Relaxed surfaces of Ta3Ga10Ru12Ge (Amm2)

Miller indices refer to the conventional cell with roughly a = 4.4 Å, b = 4.4 Å, c = 38.6 Å. A slab's termination, or an adsorbate's site, needn't be the most stable one. Unless it was free, the lattice is the bulk crystal's, which may come from another functional.

A (001) slab (10 Ga, 1 Ge, 12 Ru and 3 Ta atoms), relaxed in r2SCAN with the first 16 atoms held:
26
Lattice="4.3563 0 0 0 4.3566 0 0 0 32.6705" pbc="T T F"
Ta 2.178 0 10.443
Ga 0 2.178 10.436
Ru 0 0 11.899
Ru 2.178 2.178 11.897
Ga 2.178 0 13.419
Ga 0 2.178 13.39
Ru 0 0 14.822
Ru 2.178 2.178 14.822
Ga 2.178 0 16.373
Ta 0 2.178 16.374
Ru 0 0 17.918
Ru 2.178 2.178 17.917
Ga 2.178 0 19.328
Ga 0 2.178 19.363
Ru 0 0 20.835
Ru 2.178 2.178 20.834
Ga 2.178 0 7.533
Ge 0 2.178 7.45
Ru 0 0 8.784
Ru 2.178 2.178 8.783
Ta 2.178 0 22.291
Ga 0 2.178 22.345
Ru 0 0 23.974
Ru 2.178 2.178 23.972
Ga 2.178 0 25.199
Ga 0 2.178 25.205

A (001) slab with H added as an adsorbate (20 Ga, 2 Ge, 1 H, 24 Ru and 6 Ta atoms), relaxed in r2SCAN with the first 40 atoms held:
53
Lattice="4.3563 4.3566 0 -4.3563 4.3566 0 0 0 32.6705" pbc="T T F"
Ga 0 2.178 6.216
Ga -2.178 4.357 6.221
Ga 2.178 4.357 6.221
Ga 0 6.535 6.216
Ru 0 0 7.447
Ru -2.178 2.178 7.448
Ru 2.178 2.178 7.448
Ru 0 4.357 7.447
Ga 0 2.178 9.076
Ta -2.178 4.357 9.13
Ta 2.178 4.357 9.13
Ga 0 6.535 9.076
Ru 0 0 10.586
Ru -2.178 2.178 10.586
Ru 2.178 2.178 10.586
Ru 0 4.357 10.586
Ga 0 2.178 12.058
Ga -2.178 4.357 12.092
Ga 2.178 4.357 12.092
Ga 0 6.535 12.058
Ru 0 0 13.503
Ru -2.178 2.178 13.504
Ru 2.178 2.178 13.504
Ru 0 4.357 13.503
Ta 0 2.178 15.046
Ga -2.178 4.357 15.048
Ga 2.178 4.357 15.048
Ta 0 6.535 15.046
Ru 0 0 16.599
Ru -2.178 2.178 16.598
Ru 2.178 2.178 16.598
Ru 0 4.357 16.599
Ga 0 2.178 18.031
Ga -2.178 4.357 18.002
Ga 2.178 4.357 18.002
Ga 0 6.535 18.031
Ru 0 0 19.522
Ru -2.178 2.178 19.524
Ru 2.178 2.178 19.524
Ru 0 4.357 19.522
Ga 0 2.178 21.011
Ta -2.178 4.357 21.008
Ta 2.178 4.357 20.975
Ga 0 6.535 21.011
Ru -2.178 2.194 22.643
Ru -4.341 4.357 22.643
Ru -0.015 4.357 22.643
Ru -2.178 6.519 22.643
Ge 0 2.178 23.891
Ga 2.178 4.357 23.876
Ge 0 6.535 23.891
Ga -2.178 4.357 24.154
H -2.178 4.357 25.699

A (001) slab with H added as an adsorbate (20 Ga, 2 Ge, 1 H, 24 Ru and 6 Ta atoms), relaxed in r2SCAN with the first 40 atoms held:
53
Lattice="4.3563 4.3566 0 -4.3563 4.3566 0 0 0 32.6705" pbc="T T F"
Ga 0 2.178 6.216
Ga -2.178 4.357 6.221
Ga 2.178 4.357 6.221
Ga 0 6.535 6.216
Ru 0 0 7.447
Ru -2.178 2.178 7.448
Ru 2.178 2.178 7.448
Ru 0 4.357 7.447
Ga 0 2.178 9.076
Ta -2.178 4.357 9.13
Ta 2.178 4.357 9.13
Ga 0 6.535 9.076
Ru 0 0 10.586
Ru -2.178 2.178 10.586
Ru 2.178 2.178 10.586
Ru 0 4.357 10.586
Ga 0 2.178 12.058
Ga -2.178 4.357 12.092
Ga 2.178 4.357 12.092
Ga 0 6.535 12.058
Ru 0 0 13.503
Ru -2.178 2.178 13.504
Ru 2.178 2.178 13.504
Ru 0 4.357 13.503
Ta 0 2.178 15.046
Ga -2.178 4.357 15.048
Ga 2.178 4.357 15.048
Ta 0 6.535 15.046
Ru 0 0 16.599
Ru -2.178 2.178 16.598
Ru 2.178 2.178 16.598
Ru 0 4.357 16.599
Ga 0 2.178 18.031
Ga -2.178 4.357 18.002
Ga 2.178 4.357 18.002
Ga 0 6.535 18.031
Ru 0 0 19.522
Ru -2.178 2.178 19.524
Ru 2.178 2.178 19.524
Ru 0 4.357 19.522
Ga 0 2.178 21.01
Ta -2.178 4.357 20.97
Ta 2.178 4.357 20.97
Ga 0 6.535 21.05
Ru 0 0.022 22.669
Ru -2.157 2.178 22.67
Ru 2.157 2.178 22.67
Ru 0 4.336 22.669
Ga -2.178 4.357 23.888
Ga 2.178 4.357 23.888
Ge 0 2.178 24.006
Ge 0 6.535 23.993
H 0 2.178 25.542

A (001) slab with H added as an adsorbate (20 Ga, 2 Ge, 1 H, 24 Ru and 6 Ta atoms), relaxed in r2SCAN with the first 40 atoms held:
53
Lattice="4.3563 4.3566 0 -4.3563 4.3566 0 0 0 32.6705" pbc="T T F"
Ge 0 2.178 6.2
Ge 0 6.535 6.2
Ga -2.178 4.357 6.283
Ga 2.178 4.357 6.283
Ru 0 0 7.534
Ru -2.178 2.178 7.533
Ru 2.178 2.178 7.533
Ru 0 4.357 7.534
Ga 0 2.178 9.186
Ta -2.178 4.357 9.193
Ta 2.178 4.357 9.193
Ga 0 6.535 9.186
Ru 0 0 10.649
Ru -2.178 2.178 10.647
Ru 2.178 2.178 10.647
Ru 0 4.357 10.649
Ga 0 2.178 12.14
Ga 0 6.535 12.14
Ga -2.178 4.357 12.169
Ga 2.178 4.357 12.169
Ru 0 0 13.572
Ru -2.178 2.178 13.572
Ru 2.178 2.178 13.572
Ru 0 4.357 13.572
Ta 0 2.178 15.124
Ga -2.178 4.357 15.123
Ga 2.178 4.357 15.123
Ta 0 6.535 15.124
Ru 0 0 16.668
Ru -2.178 2.178 16.667
Ru 2.178 2.178 16.667
Ru 0 4.357 16.668
Ga 0 2.178 18.113
Ga -2.178 4.357 18.078
Ga 2.178 4.357 18.078
Ga 0 6.535 18.113
Ru 0 0 19.585
Ru -2.178 2.178 19.584
Ru 2.178 2.178 19.584
Ru 0 4.357 19.585
Ga 0 2.178 21.142
Ta -2.178 4.357 21.051
Ta 2.178 4.357 21.051
Ga 0 6.535 21.111
Ru 0 0.018 22.715
Ru -2.161 2.179 22.714
Ru 2.161 2.179 22.714
Ru 0 4.34 22.713
Ga -2.177 4.357 23.938
Ga 2.177 4.357 23.938
Ga 0 6.535 23.912
Ga 0 2.179 24.232
H 0 2.181 25.792

A (001) slab with CO added as an adsorbate (1 C, 20 Ga, 2 Ge, 1 O, 24 Ru and 6 Ta atoms), relaxed in r2SCAN with the first 40 atoms held:
54
Lattice="4.3563 4.3566 0 -4.3563 4.3566 0 0 0 32.6705" pbc="T T F"
Ga 0 2.178 6.216
Ga -2.178 4.357 6.221
Ga 2.178 4.357 6.221
Ga 0 6.535 6.216
Ru 0 0 7.447
Ru -2.178 2.178 7.448
Ru 2.178 2.178 7.448
Ru 0 4.357 7.447
Ga 0 2.178 9.076
Ta -2.178 4.357 9.13
Ta 2.178 4.357 9.13
Ga 0 6.535 9.076
Ru 0 0 10.586
Ru -2.178 2.178 10.586
Ru 2.178 2.178 10.586
Ru 0 4.357 10.586
Ga 0 2.178 12.058
Ga -2.178 4.357 12.092
Ga 2.178 4.357 12.092
Ga 0 6.535 12.058
Ru 0 0 13.503
Ru -2.178 2.178 13.504
Ru 2.178 2.178 13.504
Ru 0 4.357 13.503
Ta 0 2.178 15.046
Ga -2.178 4.357 15.048
Ga 2.178 4.357 15.048
Ta 0 6.535 15.046
Ru 0 0 16.599
Ru -2.178 2.178 16.598
Ru 2.178 2.178 16.598
Ru 0 4.357 16.599
Ga 0 2.178 18.031
Ga -2.178 4.357 18.002
Ga 2.178 4.357 18.002
Ga 0 6.535 18.031
Ru 0 0 19.522
Ru -2.178 2.178 19.524
Ru 2.178 2.178 19.524
Ru 0 4.357 19.522
Ga 0 2.178 21.035
Ta -2.178 4.356 20.978
Ta 2.178 4.356 20.98
Ga 0 6.534 21.035
Ru -2.178 2.18 22.64
Ru -4.354 4.355 22.64
Ru -0.005 4.355 22.641
Ru -2.179 6.53 22.641
Ga -2.179 4.354 23.932
Ga 2.177 4.356 23.892
Ge 0 2.176 23.991
Ge 0 6.533 23.99
C -2.19 4.331 25.985
O -2.193 4.327 27.118

A (001) slab (20 Ga, 2 Ge, 24 Ru and 6 Ta atoms), relaxed in HSE06+D4 with the first 40 atoms held:
52
Lattice="4.3563 4.3566 0 -4.3563 4.3566 0 0 0 32.6705" pbc="T T F"
Ga 0 2.178 6.216
Ga -2.178 4.357 6.221
Ga 2.178 4.357 6.221
Ga 0 6.535 6.216
Ru 0 0 7.447
Ru -2.178 2.178 7.448
Ru 2.178 2.178 7.448
Ru 0 4.357 7.447
Ga 0 2.178 9.076
Ta -2.178 4.357 9.13
Ta 2.178 4.357 9.13
Ga 0 6.535 9.076
Ru 0 0 10.586
Ru -2.178 2.178 10.586
Ru 2.178 2.178 10.586
Ru 0 4.357 10.586
Ga 0 2.178 12.058
Ga -2.178 4.357 12.092
Ga 2.178 4.357 12.092
Ga 0 6.535 12.058
Ru 0 0 13.503
Ru -2.178 2.178 13.504
Ru 2.178 2.178 13.504
Ru 0 4.357 13.503
Ta 0 2.178 15.046
Ga -2.178 4.357 15.048
Ga 2.178 4.357 15.048
Ta 0 6.535 15.046
Ru 0 0 16.599
Ru -2.178 2.178 16.598
Ru 2.178 2.178 16.598
Ru 0 4.357 16.599
Ga 0 2.178 18.031
Ga -2.178 4.357 18.002
Ga 2.178 4.357 18.002
Ga 0 6.535 18.031
Ru 0 0 19.522
Ru -2.178 2.178 19.524
Ru 2.178 2.178 19.524
Ru 0 4.357 19.522
Ta -2.178 4.357 20.934
Ta 2.178 4.357 20.934
Ga 0 2.178 20.982
Ga 0 6.535 20.982
Ru 0 0 22.593
Ru -2.178 2.178 22.593
Ru 2.178 2.178 22.593
Ru 0 4.357 22.593
Ga -2.178 4.357 23.838
Ga 2.178 4.357 23.838
Ge 0 2.178 23.883
Ge 0 6.535 23.883

A (001) slab with H added as an adsorbate (20 Ga, 2 Ge, 1 H, 24 Ru and 6 Ta atoms), relaxed in HSE06+D4 with the first 40 atoms held:
53
Lattice="4.3563 4.3566 0 -4.3563 4.3566 0 0 0 32.6705" pbc="T T F"
Ga 0 2.178 6.216
Ga -2.178 4.357 6.221
Ga 2.178 4.357 6.221
Ga 0 6.535 6.216
Ru 0 0 7.447
Ru -2.178 2.178 7.448
Ru 2.178 2.178 7.448
Ru 0 4.357 7.447
Ga 0 2.178 9.076
Ta -2.178 4.357 9.13
Ta 2.178 4.357 9.13
Ga 0 6.535 9.076
Ru 0 0 10.586
Ru -2.178 2.178 10.586
Ru 2.178 2.178 10.586
Ru 0 4.357 10.586
Ga 0 2.178 12.058
Ga -2.178 4.357 12.092
Ga 2.178 4.357 12.092
Ga 0 6.535 12.058
Ru 0 0 13.503
Ru -2.178 2.178 13.504
Ru 2.178 2.178 13.504
Ru 0 4.357 13.503
Ta 0 2.178 15.046
Ga -2.178 4.357 15.048
Ga 2.178 4.357 15.048
Ta 0 6.535 15.046
Ru 0 0 16.599
Ru -2.178 2.178 16.598
Ru 2.178 2.178 16.598
Ru 0 4.357 16.599
Ga 0 2.178 18.031
Ga -2.178 4.357 18.002
Ga 2.178 4.357 18.002
Ga 0 6.535 18.031
Ru 0 0 19.522
Ru -2.178 2.178 19.524
Ru 2.178 2.178 19.524
Ru 0 4.357 19.522
Ga 0 2.178 20.938
Ta 2.178 4.357 20.929
Ga 0 6.535 20.938
Ta -2.178 4.357 20.967
Ru -2.178 2.193 22.597
Ru -4.342 4.357 22.597
Ru -0.014 4.357 22.597
Ru -2.178 6.52 22.597
Ge 0 2.178 23.756
Ga 2.178 4.357 23.812
Ge 0 6.535 23.756
Ga -2.178 4.357 24.092
H -2.178 4.357 25.645

A (001) slab with H added as an adsorbate (20 Ga, 2 Ge, 1 H, 24 Ru and 6 Ta atoms), relaxed in HSE06+D4 with the first 40 atoms held:
53
Lattice="4.3563 4.3566 0 -4.3563 4.3566 0 0 0 32.6705" pbc="T T F"
Ga 0 2.178 6.216
Ga -2.178 4.357 6.221
Ga 2.178 4.357 6.221
Ga 0 6.535 6.216
Ru 0 0 7.447
Ru -2.178 2.178 7.448
Ru 2.178 2.178 7.448
Ru 0 4.357 7.447
Ga 0 2.178 9.076
Ta -2.178 4.357 9.13
Ta 2.178 4.357 9.13
Ga 0 6.535 9.076
Ru 0 0 10.586
Ru -2.178 2.178 10.586
Ru 2.178 2.178 10.586
Ru 0 4.357 10.586
Ga 0 2.178 12.058
Ga -2.178 4.357 12.092
Ga 2.178 4.357 12.092
Ga 0 6.535 12.058
Ru 0 0 13.503
Ru -2.178 2.178 13.504
Ru 2.178 2.178 13.504
Ru 0 4.357 13.503
Ta 0 2.178 15.046
Ga -2.178 4.357 15.048
Ga 2.178 4.357 15.048
Ta 0 6.535 15.046
Ru 0 0 16.599
Ru -2.178 2.178 16.598
Ru 2.178 2.178 16.598
Ru 0 4.357 16.599
Ga 0 2.178 18.031
Ga -2.178 4.357 18.002
Ga 2.178 4.357 18.002
Ga 0 6.535 18.031
Ru 0 0 19.522
Ru -2.178 2.178 19.524
Ru 2.178 2.178 19.524
Ru 0 4.357 19.522
Ta -2.178 4.357 20.935
Ta 2.178 4.357 20.935
Ga 0 2.178 20.964
Ga 0 6.535 20.987
Ru 0 0.019 22.613
Ru -2.16 2.178 22.613
Ru 2.16 2.178 22.613
Ru 0 4.339 22.613
Ga -2.178 4.357 23.827
Ga 2.178 4.357 23.827
Ge 0 2.178 23.925
Ge 0 6.535 23.876
H 0 2.178 25.465

A (001) slab with CO added as an adsorbate (1 C, 20 Ga, 2 Ge, 1 O, 24 Ru and 6 Ta atoms), relaxed in HSE06+D4 with the first 40 atoms held:
54
Lattice="4.3563 4.3566 0 -4.3563 4.3566 0 0 0 32.6705" pbc="T T F"
Ga 0 2.178 6.216
Ga -2.178 4.357 6.221
Ga 2.178 4.357 6.221
Ga 0 6.535 6.216
Ru 0 0 7.447
Ru -2.178 2.178 7.448
Ru 2.178 2.178 7.448
Ru 0 4.357 7.447
Ga 0 2.178 9.076
Ta -2.178 4.357 9.13
Ta 2.178 4.357 9.13
Ga 0 6.535 9.076
Ru 0 0 10.586
Ru -2.178 2.178 10.586
Ru 2.178 2.178 10.586
Ru 0 4.357 10.586
Ga 0 2.178 12.058
Ga -2.178 4.357 12.092
Ga 2.178 4.357 12.092
Ga 0 6.535 12.058
Ru 0 0 13.503
Ru -2.178 2.178 13.504
Ru 2.178 2.178 13.504
Ru 0 4.357 13.503
Ta 0 2.178 15.046
Ga -2.178 4.357 15.048
Ga 2.178 4.357 15.048
Ta 0 6.535 15.046
Ru 0 0 16.599
Ru -2.178 2.178 16.598
Ru 2.178 2.178 16.598
Ru 0 4.357 16.599
Ga 0 2.178 18.031
Ga -2.178 4.357 18.002
Ga 2.178 4.357 18.002
Ga 0 6.535 18.031
Ru 0 0 19.522
Ru -2.178 2.178 19.524
Ru 2.178 2.178 19.524
Ru 0 4.357 19.522
Ta 2.183 4.352 20.935
Ga -0.009 6.544 20.948
Ga 0.002 2.177 20.989
Ta -2.187 4.365 20.966
Ru -2.191 2.193 22.552
Ru -0.014 4.37 22.552
Ru 0.01 0.024 22.654
Ru 2.155 2.169 22.655
Ge 0.016 6.521 23.731
Ga 2.156 4.381 23.801
Ge -0.073 2.253 23.961
Ga -2.16 4.339 24.026
C -1.167 3.37 25.649
O -1.083 3.311 26.801
